Relaxed structures: amorphous Al59B34Zr7 oxide

A learned potential made each cell by melting and quenching, and DFT then relaxed it at 0 K.

A cell of the glass, with its volume free (Al23B13O60Zr3), relaxed in r2SCAN+rVV10:
99
Lattice="10.3161 0 0 0 10.3161 0 0 0 10.3161" pbc="T T T"
O 8.729 7.633 0.114
B 7.881 2.91 0.207
B 2.491 3.487 0.164
O 1.132 3.639 0.174
B 7.259 7.422 0.18
O 8.547 1.567 0.297
O 7.219 5.909 0.333
O 4.048 7.236 0.287
Al 8.979 5.79 0.377
O 1.957 6.219 0.407
B 9.525 8.886 0.612
O 6.455 0.346 0.681
Zr 5.188 9.076 0.675
B 7.826 0.415 0.754
Al 5.002 3.123 0.895
O 8.807 3.85 0.866
O 3.172 2.787 1.081
O 6.776 2.944 1.197
O 8.574 9.743 1.243
O 4.886 4.859 1.361
O 6.587 7.787 1.471
O 0.224 8.432 1.475
Al 0.114 3.853 1.665
O 10.125 5.634 1.749
Al 3.71 6.158 1.675
Al 0.969 6.928 1.771
Al 6.301 5.984 1.892
O 3.987 9.318 2.281
Al 7.803 3.514 2.56
O 2.382 0.705 2.749
O 4.699 2.343 2.667
O 1.264 3.165 2.844
O 2.398 6.519 2.795
Al 2.821 2.342 2.854
B 2.898 9.827 2.92
O 5.014 6.563 3.031
O 7.384 5.153 3.053
O 9.397 3.368 3.25
B 5.521 2.165 3.691
O 6.807 2.615 3.806
O 2.216 9.03 3.907
B 0.298 3.386 4.001
B 0.77 8.945 4.247
B 5.167 6.743 4.396
Al 2.478 7.269 4.385
O 0.605 7.57 4.358
O 0.827 4.636 4.592
O 10.291 9.94 4.557
O 2.976 2.643 4.764
Al 7.639 5.408 4.813
O 5.126 1.628 4.909
O 6.224 6.345 5.122
O 4.112 7.283 5.059
O 0.333 2.417 5.175
B 3.748 1.651 5.373
O 8.942 6.37 5.426
Al 9.769 0.903 5.628
Al 0.384 6.153 5.645
Al 6.836 2.513 5.674
O 7.919 1.053 5.787
O 7.917 3.938 5.795
Al 1.618 3.577 5.894
O 2.124 6.496 5.98
O 3.325 0.748 6.233
O 0.348 4.754 6.933
Al 8.564 7.308 6.886
O 7.312 8.504 6.877
Al 3.583 6.806 6.988
Al 7.21 10.213 7.028
O 5.828 3.036 7.086
O 10.04 0.236 7.239
O 2.767 3.875 7.201
O 10.227 7.669 7.252
O 4.578 8.236 7.393
O 5.606 0.47 7.47
Al 4.061 9.965 7.46
O 4.859 5.701 7.668
O 7.595 6.112 7.746
Zr 8.717 4.204 7.805
Al 6.083 7.173 7.869
Al 0.434 9.137 8.036
O 2.193 9.561 7.994
Al 4.428 3.95 8.071
O 9.879 2.642 8.299
O 7.716 0.811 8.428
Al 6.264 1.918 8.488
O 2.568 6.714 8.541
Zr 1.41 5.013 8.71
Al 9.405 1.022 8.867
O 7.487 3.268 9.203
O 9.774 5.363 9.202
B 2.716 9.381 9.262
O 5.007 2.707 9.442
O 3.95 9.957 9.419
O 3.151 4.213 9.531
O 6.427 7.98 9.459
O 9.994 9.686 9.585
B 2.722 7.185 9.944
O 2.13 8.504 10.081

A cell of the glass, with its volume free (Al23B13O60Zr3), relaxed in r2SCAN+rVV10:
99
Lattice="10.115 0 0 0 10.115 0 0 0 10.115" pbc="T T T"
O 1.853 4.232 0.029
O 2.075 6.889 0.436
O 2.854 1.198 0.496
Al 6.516 2.721 0.691
Zr 3.548 3.155 0.843
Zr 6.153 7.834 0.88
Al 0.372 4.383 1.11
B 3.193 8.897 1.149
O 9.854 7.74 1.362
O 0.629 2.599 1.478
Al 1.37 0.884 1.554
O 9.76 0.377 1.733
O 5.337 3.579 1.731
O 4.366 8.662 1.825
O 2.036 9.145 1.815
Al 9.033 2.103 1.871
O 7.29 1.72 2.006
O 8.875 4.114 2.064
Al 1.272 7.377 2.144
O 7.504 8.163 2.219
O 1.135 5.455 2.382
O 5.337 6.354 2.371
Al 9.141 8.999 2.443
O 3.3 4.396 2.743
B 2.446 5.451 2.806
B 8.163 4.899 2.961
Al 5.196 4.698 3.087
O 2.817 6.747 3.15
O 2.205 1.208 3.172
O 5.117 1.161 3.244
O 8.44 6.126 3.408
Al 4.425 7.587 3.379
O 7.008 4.269 3.506
O 0.396 8.227 3.566
O 9.033 2.015 3.764
Al 3.75 0.447 3.915
Zr 6.972 1.119 3.988
Al 7.593 7.599 3.984
O 8.084 9.476 3.991
B 1.928 1.769 4.406
O 5.916 7.641 4.491
O 3.846 8.942 4.477
B 9.748 2.768 4.601
O 0.996 2.666 4.76
B 0.706 8.319 4.876
O 5.018 4.548 4.975
O 2.89 1.303 5.283
Al 6.865 4.144 5.26
O 9.097 3.674 5.418
O 1.525 7.527 5.572
O 0.013 9.319 5.612
O 5.907 0.215 5.661
O 6.823 2.447 5.669
O 8.5 7.574 5.773
Al 5.296 8.716 5.752
O 7.341 5.614 5.995
B 9.087 8.744 6.266
Al 4.322 4.265 6.6
B 8.107 6.481 6.633
O 4.157 7.636 6.631
B 9.425 3.844 6.771
Al 5.899 1.467 6.943
O 4.493 2.586 6.926
Al 2.501 8.107 6.867
Al 3.084 1.284 7.086
O 0.531 4.335 7.097
O 6.399 8.304 7.274
B 1.711 3.717 7.384
O 1.989 9.798 7.351
O 2.778 4.637 7.451
O 8.867 9.186 7.521
O 1.845 2.404 7.583
O 8.475 3.624 7.684
O 5.37 5.219 7.672
Al 5.355 6.998 7.728
O 4.447 0.405 7.834
O 8.506 6.342 7.924
Al 0.368 9.853 8.123
O 7.287 1.018 8.212
O 2.448 7.094 8.346
Al 7.207 9.274 8.536
O 9.679 1.114 8.795
B 8.422 1.599 8.94
Al 8.255 4.816 8.937
B 5.461 5.155 9.221
Al 2.633 5.52 9.241
O 0.69 8.42 9.189
O 5.497 6.639 9.446
B 2.05 7.879 9.505
Al 4.377 0.421 9.604
O 6.649 4.491 9.675
O 4.193 4.726 9.717
O 7.882 8.128 9.732
Al 9.442 7.302 9.849
O 5.829 9.486 9.828
O 3.17 8.894 9.861
O 5.091 2.035 9.972
O 8.178 2.451 10.006
O 9.526 5.455 10.012

A cell of the glass, with its volume free (Al24B14O61Zr2), relaxed in r2SCAN+rVV10:
101
Lattice="10.4002 0 0 0 10.4002 0 0 0 10.4002" pbc="T T T"
O 3.452 1.009 0.056
Al 4.784 5.51 0.106
O 8.276 2.88 0.209
Al 9.705 4.104 0.16
O 6.254 9.517 0.736
O 5.696 4.151 0.805
O 5.701 1.476 0.96
Al 2.129 4.808 1.036
O 2.871 3.195 1.133
O 3.42 5.997 1.143
B 9.442 10.154 1.13
O 0.473 0.119 1.209
O 5.893 6.743 1.22
O 2.198 8.356 1.299
O 9.294 8.779 1.529
Al 3.948 1.865 1.662
O 8.516 0.671 1.928
Al 8.596 2.46 1.94
O 10.01 3.541 1.95
Al 6.842 10.335 2.171
O 1.327 5.634 2.374
B 5.257 6.796 2.447
B 8.504 8.145 2.374
Al 1.625 9.719 2.352
Al 5.915 4.006 2.57
O 8.759 6.811 2.612
O 2.969 0.668 2.669
Al 2.614 7.139 2.655
O 7.388 3.217 2.886
O 4.428 7.717 2.891
O 4.572 2.92 3.035
O 7.482 8.781 3.084
Al 0.309 4.545 3.251
O 5.448 5.593 3.309
O 6.048 0.543 3.577
O 1.694 8.476 3.628
B 8.697 6.299 3.849
B 2.412 1.095 3.886
O 1.148 0.653 4.064
O 9.388 5.197 4.212
B 4.328 2.735 4.445
O 2.816 6.452 4.433
B 6.321 1.382 4.592
O 1.111 3.77 4.619
O 3.106 1.903 4.752
Al 4.316 5.691 4.784
O 8.034 6.82 4.943
Al 7.625 8.6 4.893
O 7.595 1.442 5.147
O 3.878 4.013 5.089
O 5.427 2.228 5.162
O 9.628 2.362 5.219
Al 2.266 8.032 5.262
O 9.102 9.391 5.252
B 8.235 2.621 5.415
B 0.456 2.954 5.471
Zr 10.392 0.267 5.843
O 3.847 8.61 5.792
O 7.821 3.795 5.854
B 5.054 8.112 5.881
O 6.226 8.798 5.864
Al 8.625 5.338 6.06
O 5.183 6.648 6.064
Al 2.729 3.196 6.209
O 1.455 9.39 6.215
O 1.153 2.387 6.495
O 1.292 7.068 6.574
O 10.232 5.183 6.777
B 1.027 5.755 6.862
O 5.269 4.356 7.253
O 2.15 4.961 7.361
Al 5.941 5.888 7.54
O 7.69 5.986 7.45
O 3.67 2.64 7.649
Al 0.824 8.534 7.673
O 7.604 10.37 7.674
O 10.14 10.209 7.846
B 6.377 0.06 7.934
B 4.963 3.231 7.896
O 9.698 7.83 8.264
O 5.244 0.138 8.455
B 2.7 5.508 8.589
Al 8.688 9.323 8.668
O 5.761 2.695 8.852
Al 8.528 6.663 8.877
O 2.4 6.752 8.972
O 5.524 6.418 9.168
O 1.593 9.211 9.163
O 0.855 1.796 9.312
O 3.502 4.674 9.349
O 7.498 8.088 9.308
Zr 2.517 2.638 9.536
Al 0.495 0.153 9.624
O 8.911 5.509 10.043
Al 2.69 8.145 10.043
O 4.345 8.674 9.952
O 1.034 4.276 10.143
O 9.172 10.256 10.101
Al 5.988 7.934 10.248
Al 4.904 10.39 10.236
Al 6.508 2.793 10.385

A cell of the glass, with its volume free (Al23B13O60Zr3), relaxed in r2SCAN+rVV10:
99
Lattice="10.1601 0 0 0 10.1601 0 0 0 10.1601" pbc="T T T"
O 7.766 6.471 0.213
O 6.413 2.341 0.35
Al 6.128 4.125 0.543
Al 3.162 4.565 0.474
B 3.43 9.817 0.731
O 0.251 3.12 0.947
O 1.888 5.69 1.058
O 6.09 9.944 1.125
O 3.171 0.906 1.326
O 4.719 4.812 1.381
O 3.203 8.708 1.384
Al 1.433 1.822 1.453
Al 0.206 8.863 1.487
O 7.475 4.354 1.682
O 0.364 0.4 1.848
O 2.907 3.069 1.806
Al 6.663 1.363 1.922
B 3.797 2.055 1.91
Al 9.131 3.741 1.953
O 5.865 7.415 2.064
O 9.68 5.588 2.153
Zr 7.799 6.33 2.249
O 8.696 8.458 2.152
O 8.288 1.942 2.308
O 4.978 1.898 2.582
Al 1.226 6.131 2.616
Al 4.793 6.058 2.607
Al 5.843 9.037 2.632
O 1.133 7.988 2.805
O 3.255 6.577 3.155
Al 2.947 8.311 3.281
O 1.448 1.8 3.442
O 6.632 0.242 3.505
B 8.719 8.482 3.543
O 9.813 3.406 3.615
O 4.377 9.358 3.614
Zr 9.636 1.213 3.708
O 6.138 5.692 3.703
Al 4.954 0.808 4.196
O 8.037 7.495 4.158
O 9.624 9.253 4.224
O 0.888 6.079 4.384
B 2.214 2.286 4.466
B 8.792 3.748 4.47
O 8.482 5.046 4.532
O 4.781 4.058 4.555
O 3.376 1.611 4.755
B 5.804 4.891 4.769
Al 0.687 7.87 4.801
O 8.153 2.66 4.978
O 2.345 8.369 5.096
O 2.135 3.425 5.252
O 0.162 1.094 5.729
O 5.541 1.66 5.656
Al 1.382 4.998 5.666
Al 4.173 2.945 5.758
O 6.493 5.059 5.979
Al 7.174 1.866 6.15
Zr 8.334 6.314 6.064
O 9.919 7.59 6.321
O 8.109 0.392 6.364
B 9.559 0.422 6.577
O 2.566 5.887 6.565
O 10.053 4.87 6.689
Al 3.045 7.854 6.712
O 6.833 8.038 6.716
O 4.681 6.929 7.04
O 4.538 3.901 7.169
O 3.919 9.434 7.166
B 5.761 7.649 7.533
Al 6.338 4.361 7.637
O 7.128 2.766 7.657
Al 3.83 5.414 7.722
Al 7.896 9.24 7.653
O 9.764 9.762 7.666
O 3.032 1.325 8.042
O 7.781 5.732 8.016
B 3.558 0.081 8.141
B 0.181 4.855 8.088
O 1.97 7.962 8.125
Al 0.193 8.059 8.197
O 8.563 7.877 8.633
O 6.94 0.176 8.73
O 0.376 3.667 8.68
O 0.356 6.065 8.71
O 5.829 7.903 8.864
Al 7.449 1.847 9.147
B 2.531 2.149 9.06
B 7.993 6.654 9.08
O 5.754 4.76 9.178
O 3.222 5.817 9.283
O 3.158 3.247 9.439
O 9.093 1.941 9.478
O 3.999 9.87 9.561
O 1.368 1.692 9.707
B 0.106 2.65 9.661
Al 1.761 6.758 9.678
Al 5.774 9.402 9.668
O 0.625 8.13 10.151

A cell of the glass, with its volume free (Al23B13O60Zr3), relaxed in r2SCAN+rVV10:
99
Lattice="10.3293 0 0 0 10.3293 0 0 0 10.3293" pbc="T T T"
B 5.499 4.865 0.035
O 1.191 8.981 0.047
O 1.904 4.07 0.073
Al 9.078 1.788 0.358
O 0.139 6.111 0.49
B 9.224 6.742 0.482
O 2.89 1.043 0.719
Al 0.178 4.199 0.663
Al 2.914 5.27 0.897
O 6.764 9.882 0.91
O 7.565 2.345 1.143
O 9.33 7.97 1.111
O 5.723 4.194 1.207
Al 0.907 7.692 1.191
O 0.05 2.489 1.416
O 2.505 6.864 1.433
O 9.175 0.333 1.586
Al 7.36 3.976 1.808
B 2.614 0.361 1.896
Al 6.66 1.034 1.878
O 8.983 4.622 1.882
Al 8.307 9.115 2.035
O 3.285 9.526 2.071
O 3.377 4.242 2.23
Al 0.068 1.208 2.59
O 5.181 1.674 2.628
O 0.817 4.644 2.686
O 7.215 7.938 2.734
O 1.694 0.766 2.808
O 5.069 6.87 2.782
Al 4.892 3.503 2.879
B 9.828 4.636 2.985
O 0.965 8.102 2.978
Zr 3.328 7.849 3.096
B 5.931 7.917 3.073
O 6.63 4.033 3.439
O 7.149 0.384 3.506
Al 2.344 4.304 3.737
O 5.217 8.97 3.704
O 9.335 9.222 3.795
Al 5.307 0.402 4.045
B 0.07 8.294 4.007
O 9.616 1.58 4.184
O 9.264 4.487 4.213
O 2.641 5.999 4.234
O 3.839 3.411 4.372
Al 8.509 0.245 4.618
O 3.629 0.418 4.864
Al 7.44 4.704 4.901
O 1.239 3.408 4.954
Al 9.699 3.053 5.205
O 0.169 7.655 5.183
O 3.045 8.005 5.261
O 5.659 1.666 5.378
B 2.628 6.673 5.423
Al 3.925 2.085 5.474
O 7.966 6.319 5.468
O 8.034 3.295 5.888
O 5.889 5.097 5.884
Al 3.243 9.551 6.134
B 1.503 2.769 6.163
O 8.059 0.63 6.322
O 6.538 8.452 6.354
Al 6.938 2.068 6.483
O 2.632 2.281 6.617
O 2.398 6.029 6.571
Al 6.587 6.718 6.568
O 0.225 2.614 6.79
Zr 9.438 7.071 6.832
B 5.033 5.07 6.969
O 4.695 9.757 7.101
B 5.935 9.303 7.21
O 2.047 9.624 7.369
O 4.48 3.964 7.493
O 4.959 6.372 7.484
O 9.366 8.807 7.631
B 1.84 6.39 7.811
O 0.497 6.145 7.884
Al 8.391 10.153 7.918
O 6.172 2.339 7.997
O 7.682 6.436 7.962
B 5.016 2.956 8.346
O 6.698 9.739 8.377
Al 0.024 2.227 8.504
O 2.598 6.902 8.791
O 9.101 1.011 9.003
O 1.549 1.587 9.033
Al 4.342 7.039 9.099
B 7.148 6.257 9.295
Zr 2.419 9.877 9.273
O 4.276 2.631 9.426
O 6.443 4.953 9.409
O 9.639 3.351 9.637
O 6.149 7.339 9.605
O 4.238 8.837 9.63
Al 5.977 9.067 9.904
Al 2.66 2.491 10.064
O 4.317 5.562 10.201
O 8.138 6.196 10.313

A cell of the glass, with its volume free (Al24B14O63Zr3), relaxed in r2SCAN+rVV10:
104
Lattice="10.4238 0 0 0 10.4238 0 0 0 10.4238" pbc="T T T"
Al 7.933 0.75 0.349
Al 6.309 4.385 0.305
B 4.688 2.03 0.351
O 8.412 7.184 0.417
Al 4.587 6.895 0.518
O 0.152 8.46 0.608
Al 0.395 2.097 0.667
O 4.867 3.347 0.834
O 6.014 5.984 0.992
O 2.614 9.449 1.142
O 3.903 1.334 1.202
O 8.766 9.921 1.226
O 6.925 1.49 1.541
O 7.236 3.837 1.731
O 0.676 6.019 1.686
Al 7.194 7 1.79
O 3.451 7.286 1.766
Al 9.961 7.357 1.941
B 3.32 8.589 1.974
O 1.674 2.315 2.069
O 9.879 1.641 2.216
B 7.274 2.609 2.226
Al 2.833 0.427 2.34
O 2.545 4.81 2.303
Zr 3.693 3.199 2.598
Al 9.871 10.161 2.609
B 1.422 5.435 2.768
O 8.578 6.461 2.798
O 6.387 8.129 2.791
B 0.766 1.735 3.022
O 3.858 9.296 3.039
O 1.154 0.292 3.076
O 10.076 8.512 3.259
O 7.597 2.557 3.64
O 3.486 1.43 3.696
O 5.022 3.744 3.904
O 0.971 5.547 4.013
Al 5.264 8.591 4.006
O 9.05 0.108 4.22
O 0.365 2.394 4.241
B 8.276 6.308 4.162
Al 9.075 1.849 4.316
Al 6.635 3.865 4.467
O 7.43 5.359 4.531
Al 9.428 8.923 4.969
Al 3.833 0.556 5.138
O 8.741 7.206 5.102
O 5.444 10.132 5.107
O 5.091 7.419 5.265
O 2.71 9.737 5.545
O 2.409 3.451 5.605
O 3.15 6.109 5.633
Al 1.589 5.407 5.656
B 1.447 10.027 5.902
O 9.129 2.505 6.009
O 0.482 9.004 6.042
Al 0.758 2.653 6.083
B 4.237 6.738 6.061
B 3.55 3.121 6.226
O 6.896 3.321 6.166
O 1.108 0.882 6.29
O 4.103 1.826 6.365
O 8.189 9.063 6.436
B 5.898 10.102 6.459
O 0.365 4.376 6.571
B 8.098 2.965 6.734
O 0.762 6.551 6.894
Al 8.252 7.334 6.896
O 6.669 0.752 6.979
O 4.339 3.962 6.973
O 8.891 5.712 7.321
O 5.471 9.212 7.322
B 10.32 5.47 7.426
O 4.519 6.622 7.492
Al 8.089 10.275 7.725
Zr 5.66 2.552 7.809
Al 0.792 8.079 7.797
O 9.51 0.678 7.975
O 1.274 2.443 8.028
O 7.949 2.88 8.141
Al 0.734 0.753 8.29
O 7.14 7.076 8.286
Al 4.119 5.096 8.396
Al 5.557 7.855 8.363
O 1.539 9.609 8.378
O 2.38 4.488 8.518
O 9.51 7.996 8.541
B 1.593 3.432 8.892
O 5.638 4.25 9
O 10.412 5.454 8.97
Al 8.63 6.176 9.135
O 1.767 7.492 9.35
B 8.432 3.268 9.42
O 7.715 9.963 9.455
O 5.179 1.655 9.55
O 8.07 4.529 9.834
O 3.714 5.699 10.042
O 5.062 8.177 9.955
O 0.866 0.648 10.192
O 8.943 2.28 10.236
O 1.163 3.457 10.205
Zr 1.674 5.745 10.223
Al 8.98 8.791 10.17
Al 1.514 9.245 10.168
